Relaxed structures: In0.6875Al0.3125P/GaAs0.8125Sb0.1875 on In0.6875Al0.3125P(001)

Each layer is strained to the substrate's lattice, and an alloy is one quasirandom cell.

Bulk GaAs0.8125Sb0.1875, strained in its (001) plane (GaAs0.8125Sb0.1875), relaxed in r2SCAN+rVV10:
{"group": "Pmm2", "cell": {"a": 8.136, "b": 8.136, "c": 11.446}, "sites": [["As", "1a", 0, 0, 0.4378], ["As", "1c", 0.5, 0, 0.4377], ["As", "1c", 0.5, 0, 0.9372], ["As", "1d", 0.5, 0.5, 0.4375], ["As", "1d", 0.5, 0.5, 0.9369], ["As", "4i", 0.2558, 0.248, 0.6851], ["As", "4i", 0.2562, 0.248, 0.1898], ["Ga", "2e", 0.2527, 0, 0.315], ["Ga", "2e", 0.263, 0, 0.8078], ["Ga", "2f", 0.2609, 0.5, 0.806], ["Ga", "2f", 0.2629, 0.5, 0.3081], ["Ga", "2g", 0, 0.2394, 0.5686], ["Ga", "2g", 0, 0.2499, 0.0765], ["Ga", "2h", 0.5, 0.2481, 0.06], ["Ga", "2h", 0.5, 0.2495, 0.5584], ["Sb", "1a", 0, 0, 0.9377], ["Sb", "1b", 0, 0.5, 0.4372], ["Sb", "1b", 0, 0.5, 0.9378]]}

A superlattice of the two layers (6 Al, 20 As, 24 Ga, 18 In, 24 P and 4 Sb atoms), relaxed in r2SCAN:
96
Lattice="8.136 0 0 0 8.136 0 0 0 34.3978" pbc="T T T"
In 0.007 4.058 0.643
In 0.005 0.011 0.694
Al 4.064 0.1 0.727
In 4.064 3.972 0.677
P 2.141 0.033 2.117
P 5.997 0.043 2.098
P 6.111 4.04 2.136
P 2.027 4.051 2.156
In 2.082 6.106 3.623
In 6.058 6.105 3.576
In 2.055 2.044 3.68
In 6.082 2.045 3.672
P 8.117 6.118 5.039
P 8.133 2.031 5.139
P 4.072 2.143 5.224
P 4.095 6.002 5.167
Al 4.088 4.096 6.585
In 8.11 4.109 6.589
In 4.091 8.119 6.573
In 8.108 8.107 6.586
P 5.984 4.078 8.047
P 2.145 4.181 7.954
P 2.036 8.034 8.023
P 6.095 0.002 8.118
In 2.074 2.048 9.356
Al 6.065 2.043 9.362
Al 2.071 6.1 9.357
Al 6.066 6.102 9.361
P 0 6.079 10.57
P 8.034 2.06 10.663
P 4.069 6.199 10.697
P 4.173 1.944 10.792
In 8.115 4.096 12.149
Al 4.088 8.114 12.134
In 8.116 8.113 12.101
In 4.089 4.097 12.15
P 2.13 8.127 13.489
P 6.005 8.107 13.534
P 2.034 4.076 13.612
P 6.101 4.093 13.66
In 2.062 2.002 15.048
In 6.074 2 15.062
In 2.051 6.134 15.075
In 6.087 6.135 15.126
P 0.005 2.01 16.53
P 4.064 2.022 16.607
P 0.014 6.123 16.598
P 4.055 6.112 16.632
Ga 0.005 4.036 17.823
Ga 0.005 0.03 17.858
Ga 4.063 0.004 17.901
Ga 4.063 4.062 17.879
As 2.015 4.042 19.246
As 6.121 4.045 19.235
As 2.018 0.023 19.266
As 6.118 0.02 19.255
Ga 1.95 6.096 20.591
Ga 6.185 6.096 20.585
Ga 2.036 2.036 20.684
Ga 6.1 2.036 20.675
As 8.134 6.098 22.045
As 4.07 2.035 22.102
As 8.134 2.034 22.054
Sb 4.069 6.098 22.086
Ga 8.135 0.001 23.435
Ga 8.135 4.063 23.436
Ga 4.069 0.082 23.58
Ga 4.069 3.982 23.58
As 1.979 0.013 24.896
As 6.157 0.013 24.898
As 1.98 4.05 24.891
As 6.156 4.05 24.893
Ga 1.923 2.035 26.295
Ga 6.213 2.035 26.295
Ga 1.938 6.095 26.274
Ga 6.198 6.095 26.274
As 0 2.039 27.777
Sb 4.068 2.034 27.77
As 0 6.089 27.773
Sb 4.068 6.093 27.768
Ga 0 0.01 29.158
Ga 0 4.049 29.2
Ga 4.069 8.13 29.345
Ga 4.069 4.064 29.362
As 1.981 0.006 30.628
As 6.156 0.007 30.631
As 1.997 4.047 30.673
As 6.14 4.046 30.676
Ga 1.941 6.113 32.008
Ga 6.195 6.113 32.011
Ga 2.023 2.004 32.075
Ga 6.114 2.005 32.082
As 4.065 1.922 33.478
As 0.005 2.018 33.45
As 0.002 6.115 33.461
Sb 4.066 6.195 33.495
